Relaxed structures: I4/mcm Hf2Ge(112) on Fm-3m Au(111)

2 cells of Hf2Ge(112) on 13 of Au(111), with [1-31] along [3-41]; the film is strained by −1.9% and −2.4% in the plane and +1.4% along its normal. The learned potential PET-MAD placed the film on the substrate, for up to three pairs of terminations. DFT then relaxed up to 6 Å on each side of the interface, with the rest of the substrate held and the rest of the film rigid, and the same atoms of each slab alone.

The interface (65 Au, 24 Ge and 48 Hf atoms), relaxed in r2SCAN+rVV10:
137
Lattice="-2.9074 10.0714 0 -7.2684 -7.5535 0 0 0 38.4" pbc="T T F"
Au -7.267 -5.878 7.039
Au -5.813 -3.36 7.039
Au -7.267 -0.842 7.039
Au -4.359 -0.842 7.039
Au -1.452 -0.842 7.039
Au -8.721 1.676 7.039
Au -5.813 1.676 7.039
Au -2.906 1.676 7.039
Au -7.267 4.194 7.039
Au -4.359 4.194 7.039
Au -1.452 4.194 7.039
Au -5.813 6.711 7.039
Au -2.906 6.711 7.039
Au -5.814 -5.04 9.466
Au -7.268 -2.522 9.466
Au -4.361 -2.522 9.466
Au -8.722 -0.004 9.466
Au -5.814 -0.004 9.466
Au -2.907 -0.004 9.466
Au -7.268 2.514 9.466
Au -4.361 2.514 9.466
Au -1.454 2.514 9.466
Au -5.814 5.032 9.466
Au -2.907 5.032 9.466
Au -4.361 7.549 9.466
Au -2.907 10.067 9.466
Au -7.268 -4.196 11.838
Au -4.361 -4.196 11.838
Au -8.722 -1.679 11.838
Au -5.815 -1.679 11.838
Au -2.907 -1.679 11.838
Au -7.268 0.839 11.838
Au -4.361 0.839 11.838
Au -1.454 0.839 11.838
Au -8.722 3.357 11.838
Au -5.815 3.357 11.838
Au -2.907 3.357 11.838
Au -4.361 5.875 11.838
Au -2.907 8.393 11.838
Au -5.936 1.227 14.036
Au -7.476 -5.772 14.117
Au -4.248 -2.453 14.073
Au -3.084 1.855 14.137
Au -8.934 1.918 14.178
Au -7.083 4.158 14.206
Au -4.213 4.518 14.198
Au -6.929 -1.614 14.264
Au -2.378 6.73 14.322
Au -1.556 -0.49 14.918
Au -1.561 4.085 15.055
Au -4.881 6.926 15.372
Au -5.894 -4.133 15.5
Au -4.211 -0.197 15.691
Au -7.663 0.381 15.999
Au -5.236 2.768 16.065
Au -6.406 4.978 16.906
Au -7.439 -6.275 16.99
Au -2.818 1.979 16.961
Au -2.838 8.543 16.964
Au -6.76 -1.95 17.078
Au -4.028 -2.459 17.204
Au -7.735 2.578 17.696
Au -1.902 4.39 17.793
Au -3.959 6.098 17.819
Au -5.7 0.642 17.925
Hf -2.288 -0.533 17.977
Hf -5.925 -4.403 18.204
Hf -4.621 3.494 18.797
Hf -8.319 -0.278 18.863
Ge -7.532 -2.769 19.726
Hf -5.171 -1.507 19.724
Ge -3.873 1.001 19.664
Hf -1.511 2.269 19.699
Hf -9.644 2.775 19.72
Ge -7.144 4.115 19.7
Hf -6.013 6.559 19.745
Ge -3.572 7.924 19.659
Hf -6.585 1.497 20.527
Hf -2.946 5.276 20.505
Hf -2.243 -0.553 21.203
Hf -5.872 -4.341 21.254
Hf -7.274 -1.258 22.005
Ge -4.823 0.022 22.016
Hf -9.318 0.697 21.987
Hf -3.633 2.513 21.983
Ge -8.125 3.184 22.026
Ge -1.194 3.792 22.023
Hf -5.671 4.472 22.012
Ge -4.489 6.965 22.024
Hf -4.177 -2.553 22.739
Hf -0.553 1.215 22.739
Hf -6.4 1.681 23.595
Hf -2.768 5.459 23.59
Hf -6.941 -3.383 24.339
Ge -5.744 -0.899 24.336
Hf -3.307 0.393 24.339
Ge -9.007 2.238 24.339
Ge -2.11 2.878 24.336
Hf -7.809 4.719 24.335
Ge -5.372 6.015 24.339
Hf -4.175 8.496 24.335
Hf -8.347 -0.34 25.067
Hf -4.713 3.437 25.067
Hf -7.653 -6.163 25.927
Hf -4.019 -2.386 25.927
Ge -6.623 -1.821 26.645
Hf -5.422 0.663 26.638
Ge -2.989 1.955 26.645
Hf -7.453 2.616 26.639
Hf -1.788 4.44 26.638
Ge -6.261 5.101 26.642
Hf -3.819 6.393 26.639
Ge -2.627 8.878 26.642
Hf -5.964 -4.405 27.389
Hf -2.33 -0.629 27.389
Hf -8.166 -0.15 28.273
Hf -4.532 3.626 28.273
Hf -5.079 -1.448 28.94
Hf -1.445 2.329 28.94
Hf -9.578 2.878 28.935
Hf -5.944 6.655 28.935
Ge -7.541 -2.74 28.966
Ge -3.907 1.036 28.966
Ge -7.144 4.149 28.962
Ge -3.51 7.925 28.962
Hf -6.463 1.621 29.848
Hf -2.829 5.397 29.848
Hf -5.827 -4.267 30.494
Hf -2.193 -0.49 30.494
Hf -7.077 -1.149 31.159
Hf -9.203 0.899 31.152
Hf -3.442 2.628 31.159
Hf -5.569 4.676 31.152
Ge -8.312 -3.619 31.373
Ge -4.678 0.158 31.373
Ge -7.993 3.345 31.366
Ge -4.359 7.121 31.366

The strained slab of I4/mcm Hf2Ge(112) alone (24 Ge and 48 Hf atoms), relaxed in r2SCAN+rVV10:
72
Lattice="-2.9074 10.0714 0 -7.2684 -7.5535 0 0 0 26.88" pbc="T T F"
Hf -5.991 -4.434 6.883
Hf -2.356 -0.656 6.882
Hf -8.187 -0.176 7.805
Hf -4.553 3.6 7.804
Ge -7.615 -2.733 8.01
Ge -3.981 1.044 8.008
Ge -7.135 4.077 8.008
Ge -3.5 7.854 8.007
Hf -5.144 -1.503 8.373
Hf -1.51 2.273 8.373
Hf -9.642 2.818 8.373
Hf -6.007 6.594 8.373
Hf -6.48 1.602 9.165
Hf -2.846 5.379 9.165
Hf -5.855 -4.296 9.81
Hf -2.221 -0.519 9.81
Hf -7.253 -1.259 10.579
Hf -9.311 0.716 10.578
Hf -3.619 2.517 10.579
Hf -5.676 4.493 10.578
Ge -4.798 0.034 10.652
Ge -8.114 3.221 10.65
Ge -1.164 3.811 10.652
Ge -4.48 6.998 10.65
Hf -4.177 -2.55 11.356
Hf -0.543 1.227 11.356
Hf -6.391 1.694 12.242
Hf -2.757 5.471 12.242
Hf -6.923 -3.362 12.955
Ge -5.726 -0.878 12.951
Hf -3.289 0.414 12.955
Ge -8.989 2.259 12.954
Ge -2.092 2.899 12.951
Hf -7.791 4.741 12.951
Ge -5.355 6.036 12.954
Hf -4.157 8.517 12.951
Hf -8.33 -0.319 13.683
Hf -4.696 3.458 13.683
Hf -7.636 -6.142 14.542
Hf -4.002 -2.365 14.542
Ge -6.606 -1.8 15.261
Hf -5.405 0.684 15.254
Ge -2.972 1.976 15.261
Hf -7.436 2.637 15.254
Hf -1.771 4.461 15.254
Ge -6.244 5.122 15.258
Hf -3.801 6.414 15.254
Ge -2.61 8.899 15.258
Hf -5.946 -4.384 16.005
Hf -2.312 -0.607 16.005
Hf -8.149 -0.129 16.888
Hf -4.515 3.647 16.888
Ge -7.524 -2.719 17.581
Hf -5.062 -1.427 17.555
Ge -3.89 1.058 17.581
Hf -1.427 2.35 17.555
Hf -9.56 2.899 17.55
Ge -7.127 4.17 17.577
Hf -5.926 6.676 17.55
Ge -3.493 7.946 17.577
Hf -6.446 1.642 18.464
Hf -2.811 5.419 18.464
Hf -5.809 -4.246 19.11
Hf -2.175 -0.469 19.11
Hf -7.059 -1.128 19.775
Hf -9.185 0.92 19.767
Hf -3.425 2.649 19.775
Hf -5.551 4.697 19.767
Ge -8.294 -3.598 19.989
Ge -4.66 0.179 19.989
Ge -7.976 3.366 19.982
Ge -4.342 7.142 19.982

The interface (65 Au, 24 Ge and 48 Hf atoms), relaxed in r2SCAN+rVV10:
137
Lattice="-2.9074 10.0714 0 -7.2684 -7.5535 0 0 0 38.4" pbc="T T F"
Au -7.267 -5.878 7.066
Au -5.813 -3.36 7.066
Au -7.267 -0.842 7.066
Au -4.359 -0.842 7.066
Au -1.452 -0.842 7.066
Au -8.721 1.676 7.066
Au -5.813 1.676 7.066
Au -2.906 1.676 7.066
Au -7.267 4.194 7.066
Au -4.359 4.194 7.066
Au -1.452 4.194 7.066
Au -5.813 6.711 7.066
Au -2.906 6.711 7.066
Au -5.814 -5.04 9.494
Au -7.268 -2.522 9.494
Au -4.361 -2.522 9.494
Au -8.722 -0.004 9.494
Au -5.814 -0.004 9.494
Au -2.907 -0.004 9.494
Au -7.268 2.514 9.494
Au -4.361 2.514 9.494
Au -1.454 2.514 9.494
Au -5.814 5.032 9.494
Au -2.907 5.032 9.494
Au -4.361 7.549 9.494
Au -2.907 10.067 9.494
Au -7.268 -4.196 11.866
Au -4.361 -4.196 11.866
Au -8.722 -1.679 11.866
Au -5.815 -1.679 11.866
Au -2.907 -1.679 11.866
Au -7.268 0.839 11.866
Au -4.361 0.839 11.866
Au -1.454 0.839 11.866
Au -8.722 3.357 11.866
Au -5.815 3.357 11.866
Au -2.907 3.357 11.866
Au -4.361 5.875 11.866
Au -2.907 8.393 11.866
Au -1.298 -0.977 14.071
Au -7.342 4.281 14.135
Au -4.52 -0.981 14.155
Au -5.87 1.728 14.22
Au -2.977 1.981 14.167
Au -1.29 4.204 14.166
Au -7.293 -0.763 14.322
Au -8.716 1.714 14.287
Au -4.52 4.285 14.307
Au -2.862 6.623 14.366
Au -5.917 6.714 14.435
Au -7.336 -5.927 14.47
Au -5.86 -3.4 15.114
Au -2.784 0.059 15.955
Au -8.105 -2.175 16.602
Au -4.347 7.905 16.636
Au -7.455 1.591 16.744
Au -4.685 1.79 16.698
Au -8.125 4.315 16.679
Au -3.7 5.299 16.744
Au -5.657 -0.831 16.865
Au -2.103 2.926 16.885
Au -4.078 -3.026 17.3
Au -0.456 0.771 17.331
Au -9.201 -0.031 18.061
Au -5.609 3.891 18.076
Hf -6.854 -4.127 18.248
Hf -3.231 -0.424 18.537
Ge -7.53 -1.692 19.204
Hf -6.288 0.784 19.207
Ge -3.903 2.098 19.227
Hf -8.437 2.82 19.204
Hf -2.644 4.561 19.216
Hf -4.811 6.587 19.214
Ge -3.627 9.034 19.238
Ge -7.327 5.282 19.255
Hf -4.943 -2.165 20.018
Hf -1.287 1.636 19.988
Hf -9.267 -0.148 20.878
Hf -5.644 3.628 20.872
Hf -7.898 -3.199 21.549
Hf -2.216 -1.407 21.54
Ge -9.962 2.426 21.526
Ge -3.049 3.058 21.549
Ge -6.327 6.201 21.537
Hf -5.856 -5.185 21.551
Ge -6.683 -0.711 21.551
Hf -4.263 0.576 21.554
Hf -7.364 1.848 22.239
Hf -3.728 5.623 22.232
Hf -5.128 -2.377 23.128
Hf -1.49 1.407 23.136
Hf -8.22 -1.085 23.863
Ge -5.787 0.208 23.866
Hf -4.586 2.692 23.863
Ge -9.068 3.363 23.863
Ge -2.153 3.984 23.866
Hf -6.632 4.654 23.866
Ge -5.434 7.139 23.863
Hf -2.998 8.431 23.866
Hf -6.82 -4.129 24.595
Hf -3.186 -0.352 24.595
Hf -7.516 1.696 25.454
Hf -3.882 5.473 25.454
Hf -4.069 -3.317 26.182
Ge -8.551 -2.647 26.183
Hf -6.115 -1.355 26.186
Hf -0.435 0.46 26.182
Ge -4.917 1.13 26.183
Hf -2.481 2.422 26.186
Ge -8.178 4.27 26.186
Ge -4.543 8.047 26.186
Hf -9.214 -0.068 26.867
Hf -5.58 3.709 26.867
Hf -7.007 -4.322 27.817
Hf -3.373 -0.545 27.817
Ge -7.622 -1.73 28.472
Hf -6.453 0.751 28.505
Ge -3.987 2.047 28.472
Hf -8.498 2.716 28.506
Hf -2.819 4.528 28.505
Ge -7.3 5.233 28.472
Hf -4.864 6.493 28.506
Ge -3.666 9.01 28.472
Hf -5.072 -2.313 29.414
Hf -1.438 1.464 29.414
Hf -5.779 3.502 29.967
Hf -2.144 7.279 29.967
Hf -5.879 -5.373 30.731
Hf -8.097 -3.242 30.729
Hf -2.245 -1.596 30.731
Hf -4.463 0.535 30.729
Ge -6.782 -0.847 31
Ge -10.076 2.328 31
Ge -3.148 2.93 31
Ge -6.442 6.104 31
Hf -7.534 1.671 31.335
Hf -3.9 5.448 31.335

The strained slab of I4/mcm Hf2Ge(112) alone (24 Ge and 48 Hf atoms), relaxed in r2SCAN+rVV10:
72
Lattice="-2.9074 10.0714 0 -7.2684 -7.5535 0 0 0 25.92" pbc="T T F"
Hf -6.876 -4.173 6.704
Hf -3.242 -0.395 6.704
Ge -7.597 -1.61 6.87
Ge -3.963 2.167 6.869
Ge -7.197 5.273 6.891
Ge -3.563 9.05 6.891
Hf -6.29 0.77 7.267
Hf -8.49 2.889 7.269
Hf -2.656 4.547 7.267
Hf -4.856 6.665 7.269
Hf -4.999 -2.226 7.97
Hf -1.365 1.551 7.97
Hf -9.249 -0.096 8.557
Hf -5.614 3.681 8.557
Hf -5.832 -5.148 9.463
Hf -7.884 -3.171 9.461
Hf -2.198 -1.371 9.463
Ge -6.7 -0.7 9.516
Hf -4.25 0.606 9.461
Ge -9.948 2.424 9.523
Ge -3.066 3.077 9.516
Ge -6.313 6.201 9.523
Hf -7.313 1.909 10.149
Hf -3.678 5.685 10.149
Hf -5.113 -2.343 11.104
Hf -1.479 1.434 11.104
Hf -8.209 -1.061 11.798
Ge -5.776 0.231 11.801
Hf -4.575 2.716 11.798
Ge -9.057 3.386 11.799
Ge -2.141 4.008 11.801
Hf -6.62 4.678 11.802
Ge -5.422 7.163 11.799
Hf -2.986 8.454 11.802
Hf -6.808 -4.105 12.53
Hf -3.174 -0.329 12.53
Hf -7.504 1.72 13.389
Hf -3.87 5.497 13.389
Hf -4.058 -3.294 14.118
Ge -8.54 -2.623 14.118
Hf -6.103 -1.332 14.121
Hf -0.424 0.483 14.118
Ge -4.906 1.154 14.118
Hf -2.469 2.445 14.121
Ge -8.166 4.293 14.121
Ge -4.532 8.07 14.121
Hf -9.203 -0.044 14.802
Hf -5.568 3.733 14.802
Hf -6.995 -4.298 15.753
Hf -3.361 -0.522 15.753
Ge -7.61 -1.707 16.408
Hf -6.442 0.775 16.441
Ge -3.976 2.07 16.408
Hf -8.487 2.74 16.441
Hf -2.807 4.552 16.441
Ge -7.288 5.257 16.407
Hf -4.852 6.517 16.441
Ge -3.654 9.033 16.407
Hf -5.061 -2.289 17.349
Hf -1.426 1.487 17.349
Hf -5.767 3.525 17.902
Hf -2.133 7.302 17.902
Hf -5.867 -5.349 18.666
Hf -8.085 -3.218 18.664
Hf -2.233 -1.573 18.666
Hf -4.451 0.558 18.664
Ge -6.77 -0.823 18.935
Ge -10.065 2.351 18.935
Ge -3.136 2.953 18.935
Ge -6.43 6.128 18.935
Hf -7.523 1.695 19.27
Hf -3.889 5.471 19.27

The interface (65 Au, 24 Ge and 48 Hf atoms), relaxed in r2SCAN+rVV10:
137
Lattice="-2.9074 10.0714 0 -7.2684 -7.5535 0 0 0 38.4" pbc="T T F"
Au -7.267 -5.878 6.803
Au -5.813 -3.36 6.803
Au -7.267 -0.842 6.803
Au -4.359 -0.842 6.803
Au -1.452 -0.842 6.803
Au -8.721 1.676 6.803
Au -5.813 1.676 6.803
Au -2.906 1.676 6.803
Au -7.267 4.194 6.803
Au -4.359 4.194 6.803
Au -1.452 4.194 6.803
Au -5.813 6.711 6.803
Au -2.906 6.711 6.803
Au -5.814 -5.04 9.231
Au -7.268 -2.522 9.231
Au -4.361 -2.522 9.231
Au -8.722 -0.004 9.231
Au -5.814 -0.004 9.231
Au -2.907 -0.004 9.231
Au -7.268 2.514 9.231
Au -4.361 2.514 9.231
Au -1.454 2.514 9.231
Au -5.814 5.032 9.231
Au -2.907 5.032 9.231
Au -4.361 7.549 9.231
Au -2.907 10.067 9.231
Au -7.268 -4.196 11.602
Au -4.361 -4.196 11.602
Au -8.722 -1.679 11.602
Au -5.815 -1.679 11.602
Au -2.907 -1.679 11.602
Au -7.268 0.839 11.602
Au -4.361 0.839 11.602
Au -1.454 0.839 11.602
Au -8.722 3.357 11.602
Au -5.815 3.357 11.602
Au -2.907 3.357 11.602
Au -4.361 5.875 11.602
Au -2.907 8.393 11.602
Au -5.791 -3.408 13.921
Au -7.205 -0.881 13.884
Au -2.969 1.696 13.866
Au -7.184 4.246 13.901
Au -7.137 -5.912 14.01
Au -4.31 -0.774 13.985
Au -5.942 1.635 14.005
Au -4.291 4.247 13.998
Au -2.881 6.688 13.979
Au -5.763 6.865 14.005
Au -1.413 -0.753 14.09
Au -8.774 1.595 14.056
Au -1.421 4.146 14.171
Au -5.672 -1.869 16.149
Au -8.461 -1.249 16.25
Au -1.578 1.94 16.159
Au -4.538 2.443 16.202
Au -7.766 2.987 16.243
Au -5.804 5.165 16.183
Au -3.767 7.77 16.41
Au -6.191 -4.634 16.542
Au -2.994 -0.557 16.513
Au -6.433 0.64 17.315
Au -2.783 4.346 17.362
Au -0.599 0.085 18.273
Au -4.27 -3.663 18.374
Ge -4.612 5.846 18.37
Hf -7.223 -2.476 18.502
Ge -4.852 -1.102 18.459
Ge -8.261 2.026 18.519
Hf -5.826 3.419 18.522
Hf -3.573 1.362 18.562
Ge -1.208 2.649 18.559
Hf -2.17 7.172 18.638
Hf -2.294 -1.696 19.309
Hf -5.958 -5.492 19.357
Hf -6.603 0.368 20.173
Hf -3.009 4.181 20.182
Ge -7.628 -3.934 20.886
Ge -3.985 -0.166 20.861
Ge -7.275 2.957 20.87
Hf -6.048 5.433 20.947
Ge -3.664 6.751 20.895
Hf -5.216 -2.605 20.959
Hf -1.583 1.161 20.979
Hf -9.696 1.662 20.974
Hf -8.325 -1.38 21.578
Hf -4.685 2.394 21.584
Hf -6.081 -5.607 22.461
Hf -2.453 -1.823 22.462
Ge -6.758 -3.026 23.227
Hf -5.547 -0.545 23.198
Ge -3.124 0.751 23.233
Hf -7.588 1.416 23.215
Hf -1.918 3.235 23.21
Ge -6.388 3.892 23.22
Hf -3.959 5.194 23.213
Ge -2.755 7.668 23.228
Hf -4.132 -3.575 23.955
Hf -0.498 0.202 23.955
Hf -8.462 -1.526 24.814
Hf -4.828 2.25 24.814
Hf -7.061 -4.578 25.547
Ge -5.864 -2.092 25.543
Hf -3.427 -0.801 25.547
Ge -9.124 1.047 25.546
Ge -2.229 1.684 25.543
Hf -7.923 3.532 25.543
Ge -5.49 4.824 25.546
Hf -4.289 7.308 25.543
Hf -6.522 0.49 26.237
Hf -2.888 4.267 26.237
Hf -4.323 -3.772 27.122
Hf -0.689 0.005 27.122
Ge -4.946 -1.192 27.833
Ge -8.261 2 27.834
Ge -1.312 2.584 27.833
Ge -4.627 5.776 27.834
Hf -7.406 -2.482 27.892
Hf -3.772 1.295 27.892
Hf -5.818 3.265 27.891
Hf -2.184 7.041 27.891
Hf -6.008 -5.521 28.665
Hf -2.374 -1.744 28.665
Hf -6.682 0.325 29.314
Hf -3.048 4.101 29.314
Hf -5.333 -2.751 30.119
Hf -1.698 1.026 30.119
Hf -9.803 1.55 30.117
Hf -6.169 5.327 30.117
Ge -7.799 -4.007 30.413
Ge -4.165 -0.23 30.413
Ge -7.331 2.818 30.413
Ge -3.697 6.595 30.413
Hf -8.379 -1.444 30.72
Hf -4.744 2.333 30.72
Hf -6.088 -5.599 31.604
Hf -2.454 -1.823 31.604

The strained slab of I4/mcm Hf2Ge(112) alone (24 Ge and 48 Hf atoms), relaxed in r2SCAN+rVV10:
72
Lattice="-2.9074 10.0714 0 -7.2684 -7.5535 0 0 0 26.88" pbc="T T F"
Ge -4.776 -1.059 6.888
Ge -8.16 2.163 6.877
Ge -1.141 2.718 6.888
Ge -4.525 5.939 6.877
Hf -7.211 -2.358 7.102
Hf -9.354 -0.326 7.082
Hf -3.576 1.418 7.102
Hf -5.719 3.45 7.083
Hf -5.843 -5.346 7.747
Hf -2.209 -1.569 7.747
Hf -6.555 0.463 8.435
Hf -2.921 4.24 8.435
Ge -7.642 -3.93 9.278
Hf -5.188 -2.613 9.322
Ge -4.008 -0.154 9.278
Hf -1.554 1.164 9.322
Hf -9.677 1.707 9.307
Ge -7.261 2.982 9.277
Hf -6.043 5.484 9.307
Ge -3.626 6.759 9.277
Hf -8.263 -1.32 9.959
Hf -4.629 2.457 9.959
Hf -6.05 -5.565 10.847
Hf -2.416 -1.789 10.847
Ge -6.725 -2.986 11.612
Hf -5.516 -0.504 11.608
Ge -3.091 0.791 11.612
Hf -7.552 1.461 11.605
Hf -1.882 3.273 11.608
Ge -6.35 3.938 11.603
Hf -3.918 5.238 11.605
Ge -2.716 7.715 11.603
Hf -4.105 -3.543 12.338
Hf -0.471 0.233 12.338
Hf -8.436 -1.495 13.198
Hf -4.801 2.282 13.198
Hf -7.035 -4.547 13.93
Ge -5.837 -2.061 13.926
Hf -3.4 -0.77 13.93
Ge -9.097 1.078 13.929
Ge -2.203 1.716 13.926
Hf -7.896 3.563 13.926
Ge -5.463 4.855 13.929
Hf -4.262 7.34 13.926
Hf -6.496 0.521 14.62
Hf -2.861 4.298 14.62
Hf -4.296 -3.74 15.506
Hf -0.662 0.036 15.506
Ge -4.919 -1.161 16.216
Ge -8.234 2.031 16.217
Ge -1.285 2.615 16.216
Ge -4.6 5.808 16.217
Hf -7.379 -2.45 16.275
Hf -3.745 1.326 16.275
Hf -5.792 3.296 16.274
Hf -2.157 7.073 16.274
Hf -5.981 -5.49 17.048
Hf -2.347 -1.713 17.048
Hf -6.655 0.356 17.697
Hf -3.021 4.133 17.697
Hf -5.306 -2.72 18.503
Hf -1.672 1.057 18.503
Hf -9.776 1.581 18.5
Hf -6.142 5.358 18.5
Ge -7.772 -3.976 18.796
Ge -4.138 -0.199 18.796
Ge -7.304 2.849 18.797
Ge -3.67 6.626 18.797
Hf -8.352 -1.412 19.103
Hf -4.717 2.364 19.103
Hf -6.062 -5.568 19.988
Hf -2.428 -1.791 19.988
